Relaxed structures from a DFT study of interstitial O at the asymmetric 53° grain boundary (12 -10 -2 3)/(-4 -6 10 13) in hcp Ru

They can include metastable forms and reference structures, such as a clean host or a free molecule. Learned potentials proposed many of the starting structures, and made any amorphous part.

The boundary with its guests taken out again (Ru286), relaxed in r2SCAN:
286
Lattice="11.129 0 0.0089 1.6223 11.665 -0.008 -3.8771 6.0306 30.2191" pbc="T T T"
Ru 1.307 0.129 0.119
Ru 9.812 6.754 0.093
Ru 8.185 1.976 0.27
Ru 1.295 7.015 0.345
Ru 10.804 2.241 0.524
Ru 8.175 8.871 0.522
Ru 6.546 4.09 0.677
Ru 10.783 9.121 0.755
Ru 9.16 4.345 0.916
Ru 6.522 10.978 0.922
Ru 4.902 6.186 1.132
Ru 9.146 11.231 1.185
Ru 3.267 1.408 1.306
Ru 7.527 6.457 1.371
Ru 5.877 1.679 1.562
Ru 3.246 8.321 1.576
Ru 1.656 3.531 1.736
Ru 5.87 8.577 1.78
Ru 4.285 3.76 1.978
Ru 1.611 10.412 1.966
Ru 11.129 5.642 2.172
Ru 4.231 10.676 2.241
Ru 9.501 0.843 2.346
Ru 2.616 5.906 2.442
Ru 0.99 1.12 2.601
Ru 9.501 7.748 2.632
Ru 7.839 2.966 2.774
Ru 0.97 8.011 2.866
Ru 10.483 3.248 3.004
Ru 7.842 9.856 3.036
Ru 6.256 5.044 3.209
Ru 10.463 10.109 3.281
Ru 8.875 5.293 3.423
Ru 6.19 11.966 3.447
Ru 4.576 7.189 3.624
Ru 8.774 12.226 3.618
Ru 2.956 2.362 3.801
Ru 7.17 7.489 3.814
Ru 5.579 2.622 4.082
Ru 2.889 9.28 4.111
Ru 1.339 4.501 4.271
Ru 5.531 9.538 4.314
Ru 3.994 4.778 4.4
Ru 1.263 11.39 4.396
Ru 9.13 1.866 4.675
Ru 10.876 6.621 4.707
Ru 3.855 11.647 4.748
Ru 0.642 2.119 5.014
Ru 2.294 6.863 4.952
Ru 9.145 8.78 5.104
Ru 7.555 3.874 5.357
Ru 0.602 9.008 5.529
Ru 7.453 10.862 5.505
Ru 10.185 4.208 5.577
Ru 5.935 6.059 5.645
Ru 8.507 6.362 5.64
Ru 10.011 11.173 5.667
Ru 4.246 1.24 5.949
Ru 4.246 8.1 6.041
Ru 2.835 3.344 6.154
Ru 6.932 8.517 6.512
Ru 5.382 3.529 6.669
Ru 2.06 12.062 6.731
Ru 3.77 5.563 6.827
Ru 5.008 10.401 6.785
Ru 8.445 13.012 6.812
Ru 1.22 5.275 6.882
Ru 9.359 1.86 7.028
Ru 2.443 9.623 7.249
Ru 10.132 6.354 7.427
Ru 7.509 5.967 7.762
Ru 11.222 10.808 7.755
Ru 1.576 2.416 7.86
Ru 8.554 10.513 7.853
Ru 5.286 7.221 8.101
Ru -0.648 3.841 8.164
Ru 2.589 7.157 8.224
Ru 7.808 3.515 8.275
Ru 6.326 11.888 8.342
Ru 0.312 8.356 8.427
Ru 3.667 11.645 8.602
Ru 5.508 4.771 8.848
Ru 8.797 8.076 8.768
Ru 2.897 4.499 8.988
Ru 6.56 9.369 9.089
Ru 9.816 12.579 9.138
Ru 1.288 12.825 9.062
Ru 0.702 5.786 9.435
Ru 3.962 9.094 9.391
Ru 5.921 2.223 9.484
Ru 9.211 5.489 9.692
Ru 3.274 1.988 9.806
Ru 1.709 10.329 9.809
Ru 10.205 10.045 10.005
Ru 6.899 6.777 10.09
Ru 0.987 3.23 10.224
Ru 4.235 6.529 10.304
Ru 7.885 11.307 10.374
Ru 9.477 2.958 10.451
Ru 1.963 7.803 10.635
Ru 5.288 11.077 10.653
Ru 7.207 4.213 10.841
Ru 10.475 7.527 10.849
Ru 4.608 3.941 11.082
Ru 2.966 12.338 11.075
Ru 8.201 8.791 11.219
Ru 0.347 12.05 11.306
Ru 2.31 5.213 11.473
Ru 5.581 8.539 11.497
Ru 9.168 13.327 11.603
Ru -0.306 4.963 11.735
Ru 3.323 9.784 11.858
Ru 6.563 13.076 11.889
Ru 8.542 6.227 12.111
Ru 0.675 9.525 12.12
Ru 2.65 2.669 12.287
Ru 5.918 5.962 12.347
Ru 9.509 10.778 12.496
Ru 1.644 14.079 12.536
Ru 3.619 7.239 12.721
Ru 6.909 10.529 12.723
Ru 8.867 3.667 12.91
Ru 0.999 6.975 12.955
Ru 4.618 11.79 13.117
Ru 6.243 3.419 13.154
Ru 9.84 8.239 13.324
Ru 1.986 11.523 13.365
Ru 3.951 4.68 13.552
Ru 7.219 7.982 13.569
Ru -0.322 12.794 13.748
Ru 1.35 4.413 13.786
Ru 4.937 9.242 13.954
Ru 8.209 12.538 13.967
Ru -0.947 5.681 14.178
Ru 2.315 8.982 14.198
Ru 7.566 5.423 14.415
Ru 5.917 13.796 14.354
Ru 0.026 10.239 14.575
Ru 3.289 13.536 14.614
Ru 5.262 6.685 14.794
Ru 8.538 9.981 14.82
Ru -0.619 3.134 14.992
Ru 2.643 6.428 15.033
Ru 6.256 11.243 15.194
Ru 9.518 14.537 15.235
Ru 0.36 7.69 15.407
Ru 3.636 10.986 15.433
Ru 5.609 4.136 15.613
Ru 8.873 7.432 15.652
Ru 1.332 12.248 15.812
Ru 2.982 3.875 15.873
Ru 6.584 8.689 16.029
Ru 9.846 11.99 16.049
Ru 0.69 5.133 16.26
Ru 3.961 8.43 16.273
Ru 7.548 13.258 16.441
Ru 9.221 4.878 16.479
Ru 1.679 9.69 16.658
Ru 4.948 12.992 16.675
Ru 6.912 6.148 16.862
Ru -0.941 9.433 16.903
Ru 4.28 5.881 17.11
Ru 2.655 14.253 17.073
Ru 7.899 10.696 17.272
Ru 0.031 14.005 17.317
Ru 1.989 7.142 17.504
Ru 5.28 10.432 17.506
Ru 7.255 3.593 17.691
Ru -0.61 6.894 17.731
Ru 2.98 11.709 17.88
Ru 6.249 15.003 17.94
Ru 8.224 8.146 18.107
Ru 0.357 11.445 18.116
Ru 2.336 4.595 18.338
Ru 5.576 7.888 18.369
Ru 9.205 12.708 18.492
Ru -0.27 4.344 18.624
Ru 3.318 9.133 18.73
Ru 6.588 12.458 18.754
Ru 8.552 5.622 18.921
Ru 0.697 8.88 19.008
Ru 4.291 13.73 19.145
Ru 5.932 5.334 19.152
Ru -1.577 10.144 19.378
Ru 1.692 13.459 19.386
Ru 3.61 6.594 19.574
Ru 6.936 9.868 19.592
Ru -0.578 14.714 19.776
Ru 1.013 6.364 19.853
Ru 4.663 11.142 19.923
Ru 7.912 14.441 20.003
Ru 1.999 10.894 20.137
Ru -1.306 7.626 20.222
Ru 7.189 7.342 20.418
Ru 5.625 15.683 20.421
Ru -0.313 12.182 20.535
Ru 2.978 15.449 20.744
Ru 4.937 8.578 20.836
Ru 8.196 11.886 20.793
Ru -0.918 5.093 21.089
Ru 2.338 8.303 21.138
Ru 7.61 4.847 21.166
Ru 6.002 13.173 21.239
Ru 3.39 12.9 21.379
Ru 0.102 9.595 21.459
Ru 5.232 6.026 21.625
Ru 8.586 9.315 21.8
Ru 2.572 5.783 21.885
Ru 6.31 10.515 22.003
Ru 1.091 14.156 21.952
Ru 3.613 10.45 22.126
Ru 9.547 13.831 22.063
Ru 0.345 7.158 22.374
Ru 7.323 15.256 22.367
Ru -2.323 6.863 22.472
Ru 1.389 11.705 22.465
Ru -1.234 11.317 22.8
Ru 6.456 8.048 22.978
Ru -0.461 15.812 23.199
Ru 7.678 12.396 23.345
Ru 3.89 7.27 23.442
Ru 5.128 12.108 23.401
Ru 2.075 16.324 23.407
Ru 6.838 5.61 23.496
Ru 3.516 14.142 23.558
Ru 1.966 9.155 23.716
Ru 6.063 14.328 24.073
Ru 4.652 9.572 24.186
Ru 4.652 16.431 24.279
Ru -1.112 6.498 24.56
Ru 0.391 11.309 24.587
Ru 2.964 11.612 24.582
Ru -1.287 13.463 24.65
Ru 1.446 6.809 24.722
Ru 8.296 8.664 24.698
Ru 1.344 13.797 24.87
Ru -0.247 8.892 25.123
Ru 8.256 15.552 25.213
Ru 6.605 10.809 25.275
Ru 5.043 6.024 25.479
Ru -1.978 11.051 25.52
Ru -0.231 15.806 25.552
Ru 7.635 6.282 25.831
Ru 4.904 12.893 25.828
Ru 3.368 8.133 25.913
Ru 7.559 13.17 25.956
Ru 6.01 8.392 26.116
Ru 3.319 15.049 26.145
Ru 1.728 10.182 26.413
Ru 5.942 15.31 26.426
Ru 0.125 5.445 26.609
Ru 4.322 10.482 26.603
Ru 2.708 5.705 26.78
Ru 0.024 12.378 26.804
Ru -1.564 7.562 26.946
Ru 2.642 12.627 27.018
Ru 1.056 7.815 27.191
Ru -1.585 14.424 27.223
Ru 7.928 9.66 27.361
Ru 1.06 14.705 27.453
Ru -0.603 9.923 27.595
Ru 7.908 16.551 27.626
Ru 6.282 11.766 27.785
Ru -0.603 16.829 27.881
Ru 4.668 6.995 27.986
Ru -2.231 12.029 28.055
Ru 4.613 13.911 28.249
Ru 7.287 7.26 28.261
Ru 3.028 9.094 28.447
Ru 7.243 14.14 28.491
Ru 5.653 9.351 28.651
Ru 3.022 15.992 28.665
Ru 1.372 11.215 28.856
Ru 5.631 16.264 28.922
Ru -0.247 6.44 29.042
Ru 3.996 11.485 29.095
Ru 2.376 6.693 29.305
Ru -0.262 13.326 29.311
Ru -1.884 8.551 29.472
Ru 2.353 13.582 29.55
Ru 0.723 8.8 29.705
Ru -1.905 15.431 29.703
Ru 7.603 10.656 29.882
Ru 0.714 15.695 29.957
Ru -0.914 10.917 30.134
Ru 7.592 17.542 30.108
